Relaxed structures: P6/mmm NbAu2(11-20) on F-43m BN(100)

3 cells of NbAu2(11-20) on 10 of BN(100), with [0001] along [02-1]; the film is strained by +0.2% and −1.6% in the plane and +0.6% along its normal. The learned potential PET-MAD placed the film on the substrate, for up to three pairs of terminations. DFT then relaxed up to 6 Å on each side of the interface, with the rest of the substrate held and the rest of the film rigid, and the same atoms of each slab alone.

The strained slab of P6/mmm NbAu2(11-20) alone (30 Au and 15 Nb atoms), relaxed in r2SCAN+rVV10:
45
Lattice="-2.5531 7.6592 0 -7.6592 -2.5531 0 0 0 23.04" pbc="T T F"
Au -7.303 -0.44 6.757
Au -4.6 0.46 6.756
Au -8.15 2.114 6.76
Au -5.447 3.014 6.753
Au -9.006 4.665 6.756
Au -6.303 5.566 6.757
Nb -1.697 0.011 7.075
Nb -2.546 2.561 7.075
Nb -3.398 5.116 7.076
Nb -5.526 -1.265 9.08
Nb -6.377 1.286 9.081
Nb -7.229 3.84 9.081
Au -3.416 0.854 9.216
Au -0.829 1.717 9.216
Au -4.268 3.407 9.216
Au -1.68 4.27 9.216
Au -5.118 5.96 9.216
Au -2.53 6.824 9.216
Au -7.23 -0.414 11.523
Nb -1.696 0.01 11.524
Au -4.674 0.439 11.524
Au -8.081 2.139 11.523
Nb -2.547 2.563 11.524
Au -5.525 2.992 11.524
Au -8.932 4.692 11.523
Nb -3.398 5.116 11.524
Au -6.376 5.545 11.524
Au -3.414 0.853 13.831
Au -0.831 1.717 13.83
Au -4.265 3.406 13.831
Au -1.682 4.27 13.83
Au -5.116 5.959 13.831
Au -2.533 6.823 13.83
Nb -5.527 -1.268 13.938
Nb -6.378 1.285 13.938
Nb -7.229 3.838 13.938
Nb -1.694 0.009 15.988
Nb -2.545 2.562 15.988
Nb -3.396 5.115 15.988
Au -7.311 -0.439 16.306
Au -4.586 0.464 16.313
Au -8.162 2.114 16.306
Au -5.437 3.017 16.313
Au -9.013 4.668 16.306
Au -6.288 5.57 16.313

The interface (30 Au, 80 B, 80 N and 15 Nb atoms), relaxed in r2SCAN+rVV10:
205
Lattice="-2.5531 7.6592 0 -7.6592 -2.5531 0 0 0 40.32" pbc="T T F"
N -5.109 -1.272 7.387
N -7.662 1.281 7.387
N -2.555 1.281 7.387
N -5.109 3.834 7.387
N -2.556 6.387 7.387
B -6.102 -1.276 8.34
B -4.116 -1.275 8.34
B -8.655 1.277 8.34
B -6.669 1.278 8.34
B -3.549 1.277 8.34
B -1.563 1.278 8.34
B -9.222 3.831 8.34
B -6.102 3.83 8.34
B -4.116 3.831 8.34
B -3.549 6.383 8.34
N -6.384 0 9.165
N -3.83 0 9.165
N -1.278 0 9.165
N -8.937 2.553 9.165
N -6.383 2.553 9.165
N -3.831 2.553 9.165
N -1.277 2.553 9.165
N -8.936 5.106 9.165
N -6.384 5.106 9.165
N -3.83 5.106 9.165
B -7.659 -2.532 10.089
B -7.659 -0.02 10.09
B -5.106 0.021 10.089
B -2.553 -0.02 10.09
B -5.106 2.533 10.09
B -7.659 2.574 10.089
B -2.553 2.574 10.089
B -7.659 5.086 10.09
B -5.106 5.127 10.089
B -2.553 5.086 10.09
N -7.66 -1.277 10.98
N -5.107 -1.276 10.97
N -7.66 1.277 10.97
N -5.107 1.276 10.98
N -2.554 1.277 10.97
N -7.66 3.829 10.98
N -5.107 3.83 10.97
N -2.554 3.829 10.98
N -5.107 6.383 10.98
N -2.554 6.383 10.97
B -6.383 -1.276 11.879
B -3.83 -1.276 11.879
B -6.383 1.276 11.879
B -3.83 1.276 11.879
B -1.276 1.277 11.879
B -8.936 3.83 11.879
B -6.383 3.83 11.879
B -3.83 3.83 11.879
B -1.276 3.83 11.879
B -3.83 6.383 11.879
N -6.383 0 12.782
N -3.83 0 12.782
N -1.276 0 12.782
N -8.936 2.553 12.782
N -6.383 2.553 12.782
N -3.83 2.553 12.782
N -1.276 2.553 12.782
N -8.936 5.106 12.782
N -6.383 5.106 12.782
N -3.83 5.106 12.782
B -7.659 0 13.685
B -5.106 0 13.685
B -2.553 0 13.685
B 0 0 13.685
B -7.659 2.553 13.685
B -5.106 2.553 13.685
B -2.553 2.553 13.685
B -7.659 5.106 13.685
B -5.106 5.106 13.685
B -2.553 5.106 13.685
N -7.659 -1.276 14.587
N -5.106 -1.276 14.587
N -7.659 1.276 14.587
N -5.106 1.277 14.587
N -2.553 1.276 14.587
N -7.659 3.83 14.587
N -5.106 3.83 14.587
N -2.553 3.83 14.587
N -5.106 6.383 14.587
N -2.553 6.383 14.587
B -6.383 -1.276 15.49
B -3.83 -1.276 15.49
B -6.383 1.276 15.49
B -3.83 1.276 15.49
B -1.276 1.277 15.49
B -8.936 3.83 15.49
B -6.383 3.83 15.49
B -3.83 3.83 15.49
B -1.276 3.83 15.49
B -3.83 6.383 15.49
N -6.383 0 16.393
N -3.83 0 16.393
N -1.276 0 16.393
N -8.936 2.553 16.393
N -6.383 2.553 16.393
N -3.83 2.553 16.393
N -1.276 2.553 16.393
N -8.936 5.106 16.393
N -6.383 5.106 16.393
N -3.83 5.106 16.393
B -7.659 0 17.295
B -5.106 0 17.295
B -2.553 0 17.295
B 0 0 17.295
B -7.659 2.553 17.295
B -5.106 2.553 17.295
B -2.553 2.553 17.295
B -7.659 5.106 17.295
B -5.106 5.106 17.295
B -2.553 5.106 17.295
N -7.675 -1.274 18.178
N -5.102 -1.282 18.182
N -7.66 1.286 18.202
N -5.104 1.278 18.197
N -2.553 1.275 18.197
N -7.663 3.829 18.209
N -5.103 3.823 18.202
N -2.55 3.831 18.207
N -5.095 6.384 18.188
N -2.552 6.383 18.202
B -6.403 -1.276 19.058
B -8.923 1.307 19.11
B -6.381 1.282 19.108
B -3.827 1.256 19.094
B -1.283 1.289 19.093
B -8.941 3.843 19.124
B -6.379 3.822 19.122
B -3.839 3.827 19.097
B -6.37 6.356 19.071
B -3.816 6.37 19.092
N -6.383 -0.023 19.936
N -3.823 -0.037 19.992
N -1.278 0.045 20.029
N -3.828 2.49 20.021
N -6.381 2.56 20.042
N -1.271 2.562 20.015
N -8.966 5.139 19.976
N -6.365 5.113 19.996
N -3.828 5.101 19.993
N -8.932 2.575 20.051
B -2.557 -0.22 20.787
B -2.556 2.758 20.786
B -7.672 5.202 20.842
B -7.652 -2.406 20.944
B -5.129 -0.133 20.868
B -7.616 0.015 20.859
B -5.125 2.371 20.949
B -2.561 5.026 20.908
B -5.098 5.165 20.912
B -7.647 2.66 20.986
N -5.21 1.074 21.722
N -2.631 3.805 21.715
N -7.705 4.024 21.735
N -5.043 6.395 21.732
N -7.537 -1.138 21.808
Au -4.796 3.682 22.633
Au -2.925 6.441 22.698
Nb -6.836 0.808 22.982
Nb -5.965 -1.947 23.09
Au -3.985 1.087 23.527
Au -1.302 1.297 23.515
Nb -7.38 3.304 23.506
Au -2.016 3.995 23.708
Au -5.734 6.049 23.689
Au -5.575 2.518 25.517
Au -9.445 4.081 25.477
Au -7.474 -0.953 25.72
Au -4.965 -0.111 25.741
Nb -2.025 -0.359 25.812
Au -8.162 1.679 25.839
Nb -2.726 2.186 25.805
Nb -3.854 4.685 25.837
Au -6.821 4.93 25.812
Nb -5.816 -1.717 28.059
Au -3.691 0.412 28.058
Nb -6.667 0.836 28.059
Au -1.135 1.265 28.06
Au -4.542 2.965 28.058
Nb -7.518 3.389 28.059
Au -1.986 3.818 28.06
Au -5.393 5.518 28.058
Au -2.837 6.371 28.06
Au -7.533 -0.875 30.367
Au -4.951 -0.01 30.365
Au -8.384 1.679 30.367
Au -5.802 2.543 30.365
Au -9.236 4.232 30.367
Au -6.653 5.096 30.365
Nb -1.988 -0.443 30.474
Nb -2.839 2.111 30.474
Nb -3.69 4.664 30.474
Nb -5.814 -1.719 32.523
Nb -6.665 0.834 32.523
Nb -7.516 3.387 32.523
Au -3.771 0.387 32.841
Au -1.047 1.29 32.848
Au -4.622 2.94 32.841
Au -1.898 3.843 32.848
Au -5.473 5.493 32.841
Au -2.749 6.396 32.848
